Relaxed structures from a DFT study of SiH3(NiPr2) adsorbed on bare AlN(10-10)

They can include metastable forms and reference structures, such as a clean host or a free molecule. Learned potentials proposed many of the starting structures, and made any amorphous part.

A slab (Al48C6H17N49Si), relaxed in r2SCAN+rVV10 with the first 48 atoms held:
121
Lattice="10.556 0 0 -4.6852 8.7729 0 0 0 30" pbc="T T F"
N 8.3 0.931 5.001
N 0.482 2.393 5
N 3.22 3.856 5
N 5.958 5.318 5
N -1.861 6.78 5
N 0.877 8.242 5
Al 1.306 0.851 5.201
Al 4.044 2.313 5.201
Al 6.782 3.775 5.202
Al -1.037 5.237 5.201
Al 1.701 6.699 5.201
Al 4.439 8.161 5.201
Al 6.656 0.716 5.763
N 3.024 0.928 5.84
Al -1.162 2.178 5.763
N 5.762 2.39 5.841
Al 1.576 3.64 5.763
N -2.057 3.853 5.841
Al 4.313 5.102 5.763
N 0.681 5.315 5.84
Al -3.505 6.564 5.763
N 3.419 6.777 5.84
Al -0.767 8.026 5.763
N -4.399 8.239 5.84
N 6.92 0.221 7.64
N -0.898 1.683 7.64
N 1.84 3.146 7.64
N 4.577 4.608 7.64
N -3.241 6.07 7.64
N -0.503 7.532 7.64
Al -0.009 0.019 7.68
Al 2.728 1.482 7.68
Al 5.466 2.944 7.681
Al -2.352 4.406 7.681
Al 0.386 5.868 7.68
Al 3.123 7.33 7.68
Al 5.277 0.003 8.512
N 1.644 0.218 8.535
Al 8.015 1.465 8.512
N 4.381 1.681 8.535
Al 0.197 2.927 8.512
N 7.119 3.143 8.536
Al 2.934 4.389 8.512
N -0.699 4.605 8.535
Al 5.673 5.851 8.512
N 2.038 6.067 8.535
Al -2.146 7.314 8.512
N 4.777 7.529 8.535
Al 1.369 0.733 10.342
N 8.29 0.951 10.323
Al 4.106 2.198 10.345
N 0.474 2.411 10.321
Al 6.843 3.66 10.348
N 3.209 3.874 10.326
Al -0.975 5.121 10.347
N 5.949 5.337 10.324
Al 1.761 6.582 10.347
N -1.87 6.796 10.319
Al 4.499 8.044 10.342
N 0.865 8.259 10.322
Al 6.635 0.75 11.17
N 3.014 0.952 11.211
Al -1.178 2.216 11.177
N 5.748 2.415 11.225
Al 1.553 3.673 11.181
N -2.07 3.876 11.221
Al 4.297 5.138 11.176
N 0.668 5.338 11.221
Al -3.516 6.599 11.185
N 3.405 6.8 11.22
Al -0.791 8.055 11.182
N 6.142 8.26 11.206
N 6.929 0.199 13.011
N -0.884 1.663 13.011
N 1.849 3.12 13.02
N 4.592 4.589 13.023
N -3.227 6.051 13.015
N -0.492 7.509 13.011
Al 2.742 1.438 13.075
Al 5.482 2.912 13.104
Al -2.332 4.378 13.097
Al 0.398 5.834 13.098
Al 3.14 7.299 13.094
Al -4.672 8.758 13.065
Al 5.21 0.119 13.64
Al 7.953 1.583 13.636
Al 2.869 4.508 13.647
Al 0.136 3.035 13.692
Al 5.616 5.979 13.655
Al -2.192 7.41 13.732
N 1.648 0.195 13.833
N 4.382 1.662 13.87
N 7.13 3.124 13.872
N -0.69 4.585 13.868
N 2.047 6.051 13.867
N 4.784 7.524 13.861
H 1.161 1.762 15.477
H -1.841 7.012 15.512
H -0.471 2.371 16.029
H 6.466 6.431 16.077
H 5.6 8.7 16.137
C 0.481 1.91 16.329
H 3.671 1.142 16.627
Si -2.878 7.067 16.649
C 0.199 0.525 16.927
H 0.934 2.604 17.038
N -3.258 8.576 17.315
H -0.481 8.438 17.448
C 3.735 0.646 17.598
H -2.189 6.183 17.616
H 8.861 1.122 17.789
C 9.785 0.631 18.101
C 2.359 0.486 18.237
H 4.402 1.222 18.245
H 1.949 1.485 18.404
H 4.853 8.412 18.485
H -0.343 1.219 18.917
H -1.802 7.572 19.502
C -2.245 8.565 19.595
H -3.237 8.455 20.034
H 3.063 0.371 20.28

A slab (Al48C6H17N49Si), relaxed in r2SCAN+rVV10 with the first 48 atoms held:
121
Lattice="10.556 0 0 -4.6852 8.7729 0 0 0 30" pbc="T T F"
N 8.3 0.931 5.001
N 0.482 2.393 5
N 3.22 3.856 5
N 5.958 5.318 5
N -1.861 6.78 5
N 0.877 8.242 5
Al 1.306 0.851 5.201
Al 4.044 2.313 5.201
Al 6.782 3.775 5.202
Al -1.037 5.237 5.201
Al 1.701 6.699 5.201
Al 4.439 8.161 5.201
Al 6.656 0.716 5.763
N 3.024 0.928 5.84
Al -1.162 2.178 5.763
N 5.762 2.39 5.841
Al 1.576 3.64 5.763
N -2.057 3.853 5.841
Al 4.313 5.102 5.763
N 0.681 5.315 5.84
Al -3.505 6.564 5.763
N 3.419 6.777 5.84
Al -0.767 8.026 5.763
N -4.399 8.239 5.84
N 6.92 0.221 7.64
N -0.898 1.683 7.64
N 1.84 3.146 7.64
N 4.577 4.608 7.64
N -3.241 6.07 7.64
N -0.503 7.532 7.64
Al -0.009 0.019 7.68
Al 2.728 1.482 7.68
Al 5.466 2.944 7.681
Al -2.352 4.406 7.681
Al 0.386 5.868 7.68
Al 3.123 7.33 7.68
Al 5.277 0.003 8.512
N 1.644 0.218 8.535
Al 8.015 1.465 8.512
N 4.381 1.681 8.535
Al 0.197 2.927 8.512
N 7.119 3.143 8.536
Al 2.934 4.389 8.512
N -0.699 4.605 8.535
Al 5.673 5.851 8.512
N 2.038 6.067 8.535
Al -2.146 7.314 8.512
N 4.777 7.529 8.535
Al 1.364 0.735 10.34
N 8.292 0.951 10.316
Al 4.102 2.2 10.345
N 0.463 2.407 10.329
Al 6.844 3.659 10.342
N 3.208 3.881 10.33
Al -0.973 5.124 10.345
N 5.947 5.331 10.311
Al 1.766 6.584 10.344
N -1.877 6.8 10.325
Al 4.495 8.053 10.328
N 0.877 8.265 10.329
Al 6.652 0.768 11.194
N 3.003 0.951 11.217
Al 9.356 2.214 11.201
N 5.743 2.418 11.209
Al 1.552 3.67 11.183
N -2.07 3.885 11.207
Al 4.319 5.13 11.199
N 0.675 5.343 11.221
Al 7.024 6.572 11.194
N 3.425 6.803 11.224
Al -0.785 8.06 11.17
N 6.132 8.246 11.213
Al 0.037 0.013 13.009
N 6.952 0.201 13.015
N 9.659 1.65 13.015
N 1.839 3.121 13.033
N 4.597 4.614 13.018
N 7.297 6.055 13.009
Al 3.101 7.287 13.03
N -0.488 7.512 13.013
Al 2.744 1.449 13.09
Al 5.497 2.921 13.076
Al 8.21 4.371 13.077
Al 0.402 5.833 13.094
Al 5.222 0.133 13.622
Al 2.887 4.498 13.647
Al -2.21 7.405 13.639
Al 0.114 3.038 13.682
N 4.389 1.671 13.847
N 7.138 3.114 13.826
N 1.646 0.182 13.851
Al 7.981 1.537 13.868
N -0.701 4.599 13.851
N 2.06 6.05 13.87
N 4.773 7.553 13.943
Al 5.701 5.805 13.96
H 0.336 1.424 15.269
H 5.85 5.563 15.543
H 6.373 0.135 15.561
Si 4.559 7.939 15.612
N 8.338 0.782 15.804
H 6.387 2.665 15.933
H 0.136 3.144 15.882
C 0.001 2.07 16.093
H 3.736 6.935 16.295
H 5.823 8.161 16.344
C 6.927 0.598 16.394
H 8.553 2.772 16.399
C 9.109 1.849 16.583
C 6.231 1.918 16.712
H 5.16 1.721 16.765
H 0.728 1.834 16.872
H 1.851 7.375 17.21
C 2.097 8.375 17.563
H 6.548 2.318 17.676
C 9.177 1.613 18.09
H 2.995 8.294 18.17
H 1.287 8.717 18.21
H 9.722 0.693 18.319
H -0.826 2.443 18.534
H 8.204 1.573 18.57
